Relaxed structures from a DFT study of interstitial O in amorphous In-Ga-Zn oxide (In:Ga:Zn = 5:1:6)

They can include metastable forms and reference structures, such as a clean host or a free molecule. Learned potentials proposed many of the starting structures, and made any amorphous part.

A periodic cell (Ga6In30O91Zn36, charge -2), relaxed in r2SCAN:
163
Lattice="12.7451 0 0 0 12.7451 0 0 0 12.7451" pbc="T T T"
O 6.178 1.531 0.055
O 6.791 4.469 0.153
O 10.494 6.249 0.219
O 1.108 11.507 0.244
O 9.018 12.518 0.161
Ga 2.95 5.115 0.277
O 9.344 8.901 0.52
O 4.775 10.987 0.502
O 3.735 3.434 0.595
O 4.175 6.371 0.749
O 1.266 1.721 0.841
Zn 8.592 4 0.827
Zn 11.296 9.212 0.799
Zn 12.484 2.876 1.109
O 1.331 5.659 1.057
Zn 2.957 11.601 1.077
Zn 12.371 12.495 1.092
Zn 8.975 10.825 1.174
O 10.979 11.057 1.398
In 5.777 3.088 1.452
O 2.547 9.524 1.547
In 9.143 7.001 1.629
O 7.11 7.032 1.711
In 9.386 1.257 1.831
Zn 3.286 7.696 1.77
In 5.713 9.617 1.89
O 11.495 1.227 2.068
O 7.715 2.548 2.144
In 2.644 2.248 2.236
O 9.154 4.953 2.39
O 12.209 8.682 2.493
O 7.697 10.06 2.481
O 12.295 3.865 2.842
O 2.973 12.657 2.784
O 4.629 2.152 2.944
O 2.798 4.193 3.123
O 4.814 8.116 3.071
In 1.105 5.421 3.214
In 1.263 9.461 3.17
O 0.394 11.451 3.228
O 9.076 12.362 3.214
O 5.928 4.62 3.297
O 2.036 7.35 3.328
Zn 6.173 6.656 3.398
In 11.015 11.452 3.492
Zn 10.701 4.874 3.59
O 9.69 7.503 3.583
O 5.325 11.003 3.574
In 4.886 0.291 3.695
O 9.697 2.38 3.934
In 7.937 3.742 3.871
Zn 7.338 11.455 3.878
O 1.333 1.734 3.977
Ga 11.412 8.054 3.997
Zn 8.458 9.029 4.023
Ga 1.581 12.606 4.017
In 11.829 2.097 4.074
Ga 4.292 4.361 4.219
O 12.051 6.215 4.154
O 6.835 0.492 4.609
O 10.378 9.79 4.573
In 3.492 7.866 4.807
Zn 9.097 0.807 4.87
O 7.263 7.52 4.864
O 2.446 9.788 4.869
O 11.229 0.192 4.979
O 9.347 4.884 5.137
O 4.359 6.007 5.165
Zn 4.289 10.606 5.266
Zn 8.934 6.712 5.4
O 7.658 10.219 5.495
O 1.626 4.988 5.571
O 12.431 8.399 5.598
O 3.941 3.339 5.747
In 1.771 2.912 5.769
O 7.152 3.185 5.784
O 1.516 12.299 5.809
O 4.324 12.584 5.761
O 12.407 2.779 5.976
In 0.194 6.391 6.13
O 4.689 8.977 6.238
Zn 6.588 8.583 6.323
Zn 12.412 12.465 6.412
O 2.055 7.452 6.544
In 6.206 0.737 6.556
In 10.794 9.424 6.621
O 8.644 0.3 6.705
Zn 8.633 4.005 6.709
Zn 5.671 3.838 6.818
O 9.867 7.588 6.852
In 1.382 9.46 6.869
Ga 8.162 11.218 6.924
In 3.3 5.737 7.035
Ga 2.928 12.552 7.065
O 12.395 10.619 7.2
O 1.996 1.584 7.413
Zn 11.664 3.507 7.565
O 11.888 5.442 7.6
O 2.86 10.697 7.662
O 6.588 11.7 7.735
O 5.564 2.154 7.858
O 9.748 2.953 7.881
O 5.259 5.319 7.938
O 9.525 10.533 7.895
O 11.856 0.292 8.182
O 8.297 5.427 8.232
Zn 4.385 8.878 8.248
In 9.919 0.906 8.253
O 6.447 8.491 8.316
O 2.578 4.343 8.538
In 10.276 6.314 8.51
O 3.887 0.243 8.673
In 3.441 2.352 8.746
Zn 0.643 1.277 8.932
O 3.524 7.183 8.867
In 6.699 6.573 9.113
O 0.651 8.95 9.08
Zn 12.508 11.154 9.132
O 12.287 2.914 9.365
Zn 8.731 3.832 9.428
Zn 5.949 1.456 9.61
In 6.419 10.839 9.605
Zn 3.045 11.429 9.551
Zn 9.577 9.716 9.68
Zn 3.977 5.289 9.754
O 1.262 12.203 9.831
O 10.313 7.863 9.919
O 4.502 10.151 9.924
In 1.899 7.563 10.081
O 7.466 2.714 10.243
O 9.686 0.952 10.299
In 1.012 4.196 10.256
O 10.151 4.798 10.272
O 1.95 2.216 10.447
O 4.691 2.843 10.386
O 0.288 6.236 10.441
Zn 12.002 8.711 10.456
O 11.159 10.652 10.479
O 8.033 10.206 10.648
O 5.595 5.7 10.695
O 6.437 12.681 10.654
In 11.005 2.692 11.136
Zn 6.189 3.872 11.135
O 7.781 7.02 11.144
O 2.644 5.184 11.216
Zn 9.588 6.405 11.279
Zn 10.558 12.23 11.469
O 2.665 8.735 11.578
In 1.307 0.5 11.716
In 7.981 1.187 11.691
Zn 3.545 2.249 11.816
Zn 4.388 9.507 11.817
O 11.946 0.805 11.906
Zn 7.859 8.831 11.951
O 3.377 0.347 12.216
O 12.42 3.91 12.157
O 12.546 8.384 12.316
Zn 5.27 12.638 12.32
In 12.501 6.11 12.491
In 6.118 6.535 12.649
O 5.962 8.701 12.622
O 9.48 2.561 12.667
Zn 1.343 9.577 12.671

A periodic cell (Ga6In30O91Zn36, charge -2), relaxed in HSE06:
163
Lattice="12.7451 0 0 0 12.7451 0 0 0 12.7451" pbc="T T T"
O 6.215 1.547 0.075
O 6.774 4.471 0.173
O 10.527 6.288 0.219
O 9.024 12.542 0.174
Ga 2.962 5.098 0.295
O 1.117 11.518 0.25
O 9.341 8.911 0.529
O 4.787 11.004 0.488
O 3.753 3.425 0.629
O 4.17 6.383 0.72
O 1.286 1.732 0.846
Zn 8.576 3.998 0.828
Zn 11.291 9.214 0.82
Zn 12.492 2.869 1.119
O 1.338 5.661 1.052
Zn 2.971 11.627 1.074
Zn 12.374 12.491 1.114
Zn 8.972 10.836 1.179
O 10.966 11.065 1.431
In 5.783 3.089 1.474
O 2.559 9.522 1.532
In 9.156 7.006 1.617
O 7.133 7.02 1.685
Zn 3.301 7.69 1.783
In 9.384 1.265 1.86
In 5.705 9.64 1.884
O 11.484 1.234 2.081
In 2.65 2.252 2.248
O 7.723 2.565 2.163
O 9.169 4.966 2.374
O 12.236 8.687 2.496
O 7.68 10.077 2.477
O 2.969 12.661 2.798
O 4.633 2.131 2.935
O 12.302 3.864 2.852
O 2.789 4.195 3.129
O 4.818 8.135 3.073
In 1.276 9.478 3.138
In 1.11 5.424 3.195
O 0.379 11.457 3.206
O 9.039 12.388 3.244
O 5.904 4.635 3.278
O 2.048 7.343 3.324
Zn 6.184 6.669 3.365
In 10.992 11.477 3.507
Zn 10.726 4.891 3.574
O 9.717 7.522 3.557
O 5.318 11.027 3.557
In 4.877 0.301 3.719
In 7.962 3.795 3.857
Zn 7.32 11.46 3.903
O 1.327 1.748 3.973
O 9.683 2.379 3.952
Ga 11.434 8.062 3.99
Zn 8.465 9.037 4.004
Ga 1.548 12.624 3.992
In 11.808 2.105 4.088
O 12.088 6.227 4.138
Ga 4.285 4.371 4.221
O 10.394 9.797 4.569
O 6.775 0.462 4.749
O 7.283 7.518 4.831
In 3.476 7.842 4.815
Zn 9.012 0.842 4.904
O 2.42 9.758 4.851
O 11.229 0.206 4.964
O 9.41 4.906 5.116
O 4.332 5.997 5.191
Zn 4.249 10.571 5.212
Zn 8.956 6.722 5.374
O 7.667 10.217 5.494
O 1.631 4.977 5.609
O 12.422 8.38 5.606
O 3.931 3.308 5.716
O 7.173 3.339 5.736
O 4.231 12.532 5.731
In 1.764 2.905 5.767
O 1.459 12.304 5.774
O 12.41 2.79 5.974
In 0.195 6.379 6.12
O 4.676 8.972 6.225
Zn 6.582 8.568 6.291
Zn 12.37 12.451 6.412
O 2.043 7.447 6.554
In 10.789 9.405 6.61
O 8.708 0.261 6.747
In 6.001 0.558 6.664
Zn 8.67 4.032 6.686
Zn 5.655 3.81 6.781
O 9.877 7.577 6.843
In 1.352 9.447 6.835
Ga 8.193 11.211 6.918
Ga 2.836 12.533 7.037
In 3.278 5.713 7.051
O 12.377 10.603 7.185
O 1.989 1.576 7.41
Zn 11.682 3.529 7.573
O 11.888 5.467 7.603
O 2.774 10.707 7.642
O 5.592 2.137 7.843
O 6.609 11.616 7.753
O 9.761 2.962 7.87
O 5.231 5.276 7.944
O 9.513 10.461 7.885
O 11.859 0.287 8.191
O 8.315 5.427 8.238
In 9.943 0.933 8.264
O 6.446 8.381 8.269
Zn 4.449 8.806 8.251
O 2.579 4.303 8.539
In 10.274 6.328 8.504
O 3.913 0.218 8.575
In 3.447 2.316 8.746
Zn 0.639 1.273 8.944
O 3.496 7.157 8.873
In 6.689 6.508 9.091
O 0.601 8.968 9.083
Zn 12.53 11.133 9.126
O 12.294 2.923 9.381
Zn 8.765 3.837 9.418
Zn 3.058 11.418 9.502
Zn 6.022 1.542 9.623
Zn 9.564 9.714 9.682
In 6.423 10.896 9.661
Zn 3.965 5.274 9.763
O 1.281 12.194 9.841
O 10.312 7.855 9.919
O 4.534 10.146 9.89
In 1.878 7.624 10.04
O 9.695 0.991 10.303
O 7.494 2.759 10.284
In 1.032 4.177 10.265
O 10.173 4.809 10.272
O 1.951 2.183 10.431
O 4.691 2.826 10.381
O 0.374 6.228 10.473
Zn 11.971 8.738 10.487
O 11.144 10.668 10.471
O 5.596 5.701 10.691
O 8.012 10.183 10.652
O 6.459 12.732 10.655
In 11.024 2.701 11.153
Zn 6.169 3.877 11.163
O 2.684 5.036 11.244
O 7.781 6.996 11.175
Zn 9.599 6.405 11.28
O 2.661 8.784 11.522
Zn 10.568 12.257 11.461
In 1.317 0.49 11.722
In 8.007 1.22 11.719
Zn 3.515 2.288 11.818
Zn 4.394 9.515 11.804
O 11.966 0.814 11.908
Zn 7.849 8.808 11.961
O 3.383 0.373 12.223
O 12.426 3.916 12.162
O 12.55 8.401 12.325
Zn 5.274 12.683 12.33
In 12.52 6.113 12.487
In 6.119 6.535 12.644
O 5.947 8.699 12.639
O 9.5 2.571 12.682
Zn 1.355 9.585 12.662
